Relaxed structures from a DFT study of a Si vacancy near the interface of SiO2 on the polar faces of 4H-SiC

They can include metastable forms and reference structures, such as a clean host or a free molecule. Learned potentials proposed many of the starting structures, and made any amorphous part.

A periodic cell (C182H16O126Si239, charge -1, net moment 1 μB), relaxed in HSE06:
563
Lattice="10.6704 11.089 0 -11.524 11.089 0 -0.8096 0.6209 25.9901" pbc="T T T"
C 4.06 4.633 0.52
C 3.631 15.723 0.515
C 3.167 7.623 0.639
C 2.739 18.713 0.642
C 0.97 5.298 0.734
C -4.945 6.863 0.715
C 6.155 6.863 0.718
C -2.827 9.031 0.712
C 8.272 9.032 0.715
C -3.562 12.135 0.746
C 7.536 12.136 0.745
C -6.59 12.722 0.663
C 4.508 12.721 0.656
C 0.54 16.389 0.737
C 1.887 2.379 0.776
C -1.082 3.05 0.801
C -1.913 6.067 0.809
C 0.181 8.289 0.814
C -5.794 9.816 0.793
C 5.305 9.816 0.79
C -8.781 10.559 0.775
C 2.317 10.56 0.77
C -0.674 11.202 0.779
C 10.424 11.203 0.779
C 1.459 13.469 0.772
C -1.511 14.14 0.805
C -4.493 14.978 0.794
C 6.603 14.978 0.79
C -2.342 17.156 0.819
C -0.246 19.378 0.819
Si 2.751 5.85 1.185
Si -7.897 13.985 1.25
Si 3.199 13.985 1.243
Si 2.322 16.94 1.185
Si -6.225 8.086 1.345
Si 4.874 8.086 1.345
Si -4.066 10.326 1.284
Si 7.033 10.326 1.286
Si -5.788 16.218 1.31
Si 5.307 16.217 1.306
Si 0.607 3.578 1.4
Si -2.361 4.319 1.398
Si -0.227 6.583 1.445
Si -3.245 7.32 1.356
Si 1.893 8.818 1.355
Si -1.118 9.499 1.387
Si -7.065 11.042 1.376
Si 4.034 11.042 1.372
Si -10.066 11.749 1.397
Si 1.031 11.75 1.393
Si -4.928 13.264 1.368
Si 6.169 13.264 1.364
Si 0.179 14.667 1.4
Si -2.789 15.408 1.406
Si -3.672 18.411 1.363
Si 1.465 19.907 1.36
Si -1.544 20.589 1.391
Si -1.893 12.453 1.512
Si 9.205 12.453 1.511
Si -0.656 17.673 1.451
C 2.748 5.841 3.132
C 2.319 16.931 3.133
C -3.225 7.317 3.236
C -6.225 8.071 3.225
C 4.874 8.071 3.225
C 1.902 8.804 3.238
C -4.067 10.311 3.198
C 7.031 10.311 3.2
C 4.032 11.035 3.247
C -4.933 13.239 3.249
C 6.164 13.238 3.245
C -7.906 13.985 3.173
C 3.191 13.986 3.167
C -5.799 16.199 3.206
C 5.296 16.199 3.202
C -3.651 18.407 3.243
C 1.473 19.893 3.244
C 0.617 3.606 3.273
C -2.365 4.355 3.267
C -0.225 6.569 3.295
C -1.101 9.52 3.264
C -7.067 11.034 3.252
C -10.059 11.754 3.272
C 1.039 11.755 3.268
C -1.925 12.475 3.343
C 9.172 12.475 3.342
C 0.189 14.696 3.273
C -2.792 15.445 3.274
C -0.653 17.66 3.301
C -1.528 20.609 3.27
Si 2.338 4.124 3.831
Si 4.444 6.34 3.833
Si -4.51 8.57 3.841
Si 6.588 8.57 3.846
Si 4.879 14.474 3.849
Si 1.912 15.213 3.828
Si 4.016 17.429 3.831
Si 0.207 1.893 3.931
Si -0.656 4.842 3.898
Si -3.664 5.593 3.858
Si 1.494 7.07 3.857
Si -1.52 7.802 3.892
Si -7.496 9.306 3.876
Si 3.603 9.306 3.873
Si 0.615 10.024 3.886
Si -2.376 10.748 3.905
Si 8.722 10.749 3.91
Si -5.358 11.516 3.87
Si 5.741 11.516 3.87
Si -8.344 12.266 3.868
Si 2.755 12.266 3.862
Si -0.219 12.983 3.929
Si -3.23 13.721 3.9
Si 7.868 13.72 3.897
Si -6.219 14.475 3.854
Si -1.083 15.932 3.902
Si -4.09 16.683 3.866
Si 1.065 18.159 3.863
Si -1.948 18.892 3.901
Si 0.186 21.113 3.894
C 2.339 4.124 5.738
C -3.661 5.593 5.745
C 4.448 6.342 5.731
C 1.489 7.071 5.747
C -4.515 8.563 5.736
C 6.585 8.563 5.74
C 4.88 14.468 5.743
C 1.913 15.213 5.734
C 4.019 17.431 5.73
C 0.196 1.894 5.799
C -0.66 4.846 5.771
C -1.52 7.805 5.768
C -7.499 9.302 5.766
C 3.603 9.303 5.761
C 0.616 10.027 5.775
C -2.38 10.751 5.78
C 8.718 10.751 5.786
C -5.361 11.502 5.757
C 5.739 11.503 5.757
C -8.347 12.26 5.766
C 2.752 12.261 5.758
C -0.231 12.984 5.797
C -3.233 13.72 5.776
C 7.865 13.718 5.772
C -6.218 14.468 5.75
C -1.086 15.937 5.775
C -4.088 16.684 5.752
C 1.058 18.16 5.755
C -1.947 18.894 5.78
C 0.185 21.116 5.785
Si 0.635 3.624 6.384
Si -2.375 4.357 6.375
Si 2.758 5.844 6.389
Si -0.222 6.577 6.37
Si -3.24 7.325 6.362
Si -6.22 8.065 6.374
Si 4.88 8.065 6.378
Si 1.904 8.796 6.393
Si -1.092 9.528 6.399
Si -4.089 10.274 6.399
Si 7.01 10.274 6.407
Si -7.068 11.024 6.398
Si 4.032 11.025 6.393
Si -10.05 11.755 6.415
Si 1.051 11.755 6.404
Si -1.951 12.48 6.387
Si 9.147 12.481 6.392
Si -4.945 13.223 6.381
Si 6.153 13.224 6.379
Si -7.918 13.98 6.395
Si 3.182 13.98 6.388
Si 0.21 14.716 6.383
Si -2.801 15.45 6.38
Si -5.801 16.2 6.37
Si 5.296 16.198 6.361
Si 2.329 16.931 6.388
Si -0.652 17.665 6.384
Si -3.667 18.415 6.376
Si 1.472 19.885 6.4
Si -1.524 20.617 6.415
C -2.372 4.354 8.246
C -0.221 6.582 8.238
C -3.244 7.331 8.232
C -5.803 16.201 8.248
C 5.291 16.2 8.239
C -3.672 18.419 8.247
C 0.638 3.623 8.255
C 2.752 5.843 8.281
C -6.221 8.063 8.265
C 4.882 8.064 8.264
C 1.903 8.796 8.276
C -1.091 9.531 8.277
C -4.091 10.276 8.285
C 7.009 10.276 8.292
C -7.072 11.02 8.29
C 4.027 11.022 8.28
C -10.055 11.756 8.301
C 1.047 11.758 8.287
C -1.953 12.474 8.252
C 9.145 12.477 8.257
C -4.951 13.209 8.256
C 6.147 13.215 8.253
C -7.918 13.972 8.288
C 3.181 13.975 8.28
C 0.216 14.716 8.254
C -2.795 15.446 8.251
C 2.323 16.93 8.281
C -0.652 17.668 8.258
C 1.469 19.884 8.286
C -1.527 20.619 8.297
Si -1.943 6.112 8.819
Si -1.485 14.188 8.842
Si -4.534 14.941 8.831
Si 6.557 14.944 8.834
Si -2.376 17.205 8.849
Si -1.063 3.1 8.853
Si 1.041 5.342 8.902
Si -4.942 6.83 8.886
Si -7.919 7.565 8.92
Si 3.189 7.57 8.926
Si 0.195 8.298 8.899
Si -2.806 9.042 8.9
Si -5.797 9.782 8.923
Si 5.3 9.785 8.929
Si -8.775 10.521 8.924
Si 2.328 10.522 8.915
Si -0.667 11.261 8.903
Si -3.656 12.004 8.915
Si 7.44 12.006 8.92
Si -6.648 12.74 8.946
Si 4.451 12.74 8.938
Si -9.622 13.488 8.934
Si 1.48 13.487 8.922
Si -7.498 15.696 8.921
Si 3.599 15.696 8.917
Si 0.616 16.434 8.917
Si -5.368 17.924 8.906
Si -0.242 19.387 8.916
Si -3.244 20.126 8.933
Si -1.103 22.35 8.921
C -1.051 3.087 10.71
C -1.949 6.118 10.661
C -1.464 14.165 10.691
C -4.538 14.923 10.669
C 6.546 14.937 10.679
C -2.385 17.205 10.7
C 1.031 5.336 10.794
C -4.944 6.831 10.777
C -7.918 7.567 10.821
C 3.198 7.577 10.823
C 0.191 8.29 10.784
C -2.807 9.04 10.79
C -5.798 9.782 10.823
C 5.293 9.786 10.811
C -8.781 10.521 10.81
C 2.321 10.525 10.795
C -0.67 11.264 10.788
C -3.651 12.004 10.819
C 7.441 12.012 10.809
C -9.623 13.495 10.839
C 1.48 13.494 10.821
C -7.496 15.696 10.819
C 3.601 15.7 10.818
C 0.612 16.428 10.822
C -5.374 17.92 10.798
C -0.249 19.377 10.802
C -3.254 20.112 10.83
C -1.111 22.352 10.809
C -6.651 12.737 10.871
C 4.447 12.743 10.857
Si -2.374 4.349 11.086
Si -2.791 15.423 11.087
Si -5.336 5.093 11.383
Si 2.755 5.855 11.427
Si -0.271 6.556 11.383
Si -3.227 7.295 11.38
Si 1.897 8.799 11.419
Si -1.085 9.534 11.388
Si -4.084 10.273 11.432
Si -10.069 11.759 11.417
Si 1.042 11.759 11.401
Si -1.936 12.501 11.44
Si 6.173 13.249 11.449
Si -5.763 16.182 11.369
Si -0.704 17.642 11.414
Si 1.452 19.885 11.425
Si -1.54 20.617 11.416
Si -1.531 1.417 11.461
Si 0.595 3.622 11.463
Si -6.21 8.06 11.46
Si 4.911 8.066 11.52
Si 6.988 10.274 11.471
Si -7.086 10.997 11.483
Si 4.018 11.001 11.476
Si -4.921 13.249 11.455
Si -7.927 13.994 11.51
Si 3.171 13.99 11.494
Si 0.177 14.7 11.45
Si 2.325 16.931 11.453
Si -3.684 18.371 11.463
C -2.371 4.334 12.808
C -2.716 15.335 12.801
C 2.541 5.817 13.248
C -5.519 15.966 13.16
C -5.295 5.091 13.259
C -0.333 6.532 13.273
C -3.221 7.265 13.271
C 1.873 8.809 13.29
C -1.084 9.545 13.256
C -4.083 10.262 13.316
C 6.984 10.378 13.289
C -10.069 11.754 13.272
C 1.042 11.765 13.256
C -0.735 17.605 13.315
C 1.428 19.88 13.298
C -1.55 20.616 13.281
C -1.532 1.442 13.432
C 0.549 3.615 13.425
C -6.198 8.057 13.399
C 4.955 8.202 13.394
C -7.09 10.974 13.406
C 3.993 11.014 13.385
C -1.93 12.501 13.407
C -4.898 13.23 13.386
C 6.175 13.286 13.374
C 0.158 14.695 13.398
C 2.343 16.95 13.354
C -3.663 18.222 13.379
C -7.943 14.006 13.474
C 3.151 14.021 13.453
Si -0.919 4.79 13.838
Si -3.473 5.432 13.78
Si -1.529 7.809 13.83
Si -1.301 15.834 13.841
Si -3.82 16.393 13.792
Si -2.76 2.874 13.863
Si -6.558 6.302 13.911
Si 1.368 7.094 13.87
Si -4.451 8.518 13.949
Si 0.615 10.048 13.881
Si 8.66 10.748 13.925
Si -2.37 10.753 13.911
Si 5.725 11.515 13.949
Si 2.724 12.25 13.949
Si -3.142 13.903 13.862
Si 4.915 14.512 13.949
Si 0.972 18.155 13.896
Si -1.985 18.869 13.882
Si 0.152 21.12 13.891
Si 0.198 1.861 13.996
Si 2.249 4.193 14.045
Si -7.563 9.213 14.031
Si 3.566 9.245 14.022
Si -5.357 11.498 13.958
Si -8.38 12.231 13.964
Si -0.204 12.95 13.979
Si -6.172 14.49 13.977
Si 1.824 15.282 14.034
Si 6.387 7.702 14.433
C -2.396 4.409 15.122
C -2.754 15.393 15.124
H 1.187 7.151 15.312
H 0.831 18.225 15.346
O -5.632 17.443 15.352
O -6.321 6.171 15.542
O -1.581 7.935 15.462
O -10.444 10.204 15.535
O 0.661 10.228 15.529
O -2.374 10.505 15.544
O -2.005 19.033 15.508
O -4.123 8.557 15.581
O 8.715 10.52 15.565
O -5.439 11.52 15.578
O 5.61 11.572 15.572
O -8.586 12.106 15.594
O 2.507 12.148 15.581
O -0.021 12.75 15.642
O 5.077 14.732 15.581
O -5.957 14.813 15.578
O 0.411 1.65 15.658
O 2.085 4.501 15.666
O 6.975 8.575 15.71
O -7.78 8.939 15.652
O 3.335 9.078 15.653
O 1.567 15.577 15.654
Si -2.626 8.998 16.109
Si -3.046 20.111 16.147
H -2.416 4.455 16.207
Si -10.013 11.625 16.215
Si 1.092 11.652 16.209
H -2.771 15.429 16.208
Si -5.953 16.237 16.371
Si 4.752 16.015 16.506
Si 2.561 5.314 16.988
O 2.37 6.915 16.974
H -0.712 1.756 17.081
Si -8.023 8.249 17.112
Si 3.075 8.364 17.086
Si -5.286 11.834 17.136
Si 5.785 11.866 17.126
H -1.136 12.819 17.074
O -7.382 16.222 17.119
Si 1.972 16.227 17.088
O 2.013 17.843 17.098
O -4.074 12.877 17.343
O 7.015 12.893 17.326
O 3.453 15.67 17.403
O -4.833 5.3 17.638
O -2.355 8.954 17.676
O -6.635 12.525 17.721
O 4.455 12.581 17.737
O -4.992 16.325 17.667
O -2.735 20.063 17.715
O -6.563 8.199 17.795
O 4.54 8.219 17.751
O -9.887 11.491 17.818
O 1.21 11.544 17.817
O -5.01 10.408 17.864
O 6.067 10.445 17.865
O -1.51 12.596 17.936
O -1.085 1.57 17.952
O -9.01 9.1 18.073
O 2.122 9.189 18.095
O 1.81 4.727 18.294
O 1.083 15.678 18.325
Si -2.898 13.24 18.392
Si 8.173 13.264 18.384
O -2.388 3.797 18.525
O -2.733 14.853 18.541
Si -5.517 9.078 18.637
Si 5.578 9.095 18.615
O -2.148 6.499 18.705
O -2.569 17.582 18.742
Si -2.706 8.005 18.926
Si -9.616 10.327 18.936
Si -3.127 19.095 18.939
Si 1.488 10.398 18.954
O -4.741 19.189 19.031
O -4.316 8.083 19.052
Si -6.947 13.303 19.106
Si 4.141 13.331 19.137
Si -5.228 5.069 19.232
O -8.499 13.716 19.238
Si -5.561 16.123 19.197
O 2.58 13.71 19.292
O -6.05 14.596 19.322
O 5.06 14.605 19.411
Si -2.413 5.099 19.486
Si -2.795 16.161 19.5
Si 1.993 3.803 19.608
H -6.602 17.056 19.613
H -6.28 5.964 19.702
O 0.086 10.072 19.678
Si 1.468 14.81 19.651
O -0.343 21.106 19.676
O -3.335 12.542 19.788
O 7.75 12.565 19.784
O -6.231 9.574 19.985
O 4.836 9.57 19.959
O 0.573 3.169 20.064
O -3.89 5.268 20.123
O -8.575 10.692 20.148
O -2.034 8.621 20.244
O 2.518 10.742 20.18
O 0.122 14.095 20.197
O -4.267 16.26 20.168
O -6.538 12.274 20.271
O 4.576 12.279 20.274
O -2.481 19.692 20.282
O -1.329 4.891 20.659
Si -7.028 10.791 20.658
Si 4.081 10.8 20.657
O -1.695 15.961 20.66
Si -0.994 9.707 20.82
Si -1.428 20.78 20.825
O 2.53 4.684 20.888
O 2.014 15.765 20.873
Si -0.465 3.645 21.227
O -1.842 10.983 21.339
O 9.258 10.984 21.316
Si -2.838 12.262 21.29
Si 8.284 12.278 21.272
Si -0.918 14.692 21.297
O -1.457 2.463 21.672
O -1.969 13.561 21.736
O 1.085 6.703 21.757
O 0.63 17.791 21.773
O -0.233 9.005 22.067
O -0.666 20.105 22.087
Si 1.706 5.258 22.166
O -6.573 10.709 22.211
O 4.572 10.705 22.2
O -4.164 12.045 22.216
O 6.97 12.081 22.227
Si 1.238 16.342 22.179
O 0.468 4.219 22.439
O 0.011 15.301 22.499
Si 0.211 7.628 22.758
Si -0.232 18.724 22.774
Si -5.465 11.543 23.067
Si 5.661 11.559 23.06
O -1.104 6.776 23.216
O -1.55 17.879 23.229
O 2.55 5.511 23.522
O 2.119 16.598 23.512
O 4.81 12.67 23.839
O -6.292 12.666 23.852
O 1.151 7.917 24.049
O -2.257 4.458 24.126
O -2.692 15.55 24.131
O 0.718 19.007 24.06
O -7.407 14.79 24.247
O 3.686 14.79 24.242
O -1.349 2.026 24.327
O -6.018 5.995 24.331
O -7.166 8.184 24.29
O -4.424 8.249 24.307
O 3.936 8.183 24.29
O 2.379 10.114 24.35
O -4.93 10.653 24.291
O 6.188 10.669 24.29
O -1.768 13.122 24.34
O -6.44 17.084 24.336
O -4.852 19.345 24.308
O -8.718 10.115 24.354
O -2.386 10.379 24.361
O -11.094 11.258 24.354
O 0.001 11.255 24.353
O -8.889 12.669 24.387
O 2.211 12.665 24.38
O -2.801 21.457 24.364
Si -1.496 5.873 24.489
Si -1.934 16.965 24.497
Si -7.837 16.266 24.628
Si 3.255 16.266 24.621
Si -5.782 7.517 24.841
Si 5.319 7.518 24.844
Si -8.66 8.562 24.785
Si 2.44 8.561 24.781
Si -3.785 9.678 24.85
Si -7.44 13.294 24.77
Si 3.661 13.292 24.761
Si 7.318 9.68 24.852
Si -9.596 11.323 24.925
Si 1.502 11.322 24.92
Si -1.464 11.631 24.909
Si 9.634 11.629 24.907
Si -2.298 3.119 25.069
Si -2.727 14.211 25.073
O -0.092 5.662 25.313
O -0.528 16.756 25.317
O -2.534 6.764 25.367
O -4.076 13.233 25.361
O 7.021 13.235 25.36
O -2.973 17.851 25.377
H 0.996 3.008 25.672
H -0.648 8.865 25.71
H -6.635 10.448 25.691
H 4.468 10.447 25.688
H 0.565 14.099 25.668
H -5.272 15.587 25.691
H 5.822 15.586 25.686
H -1.075 19.953 25.716
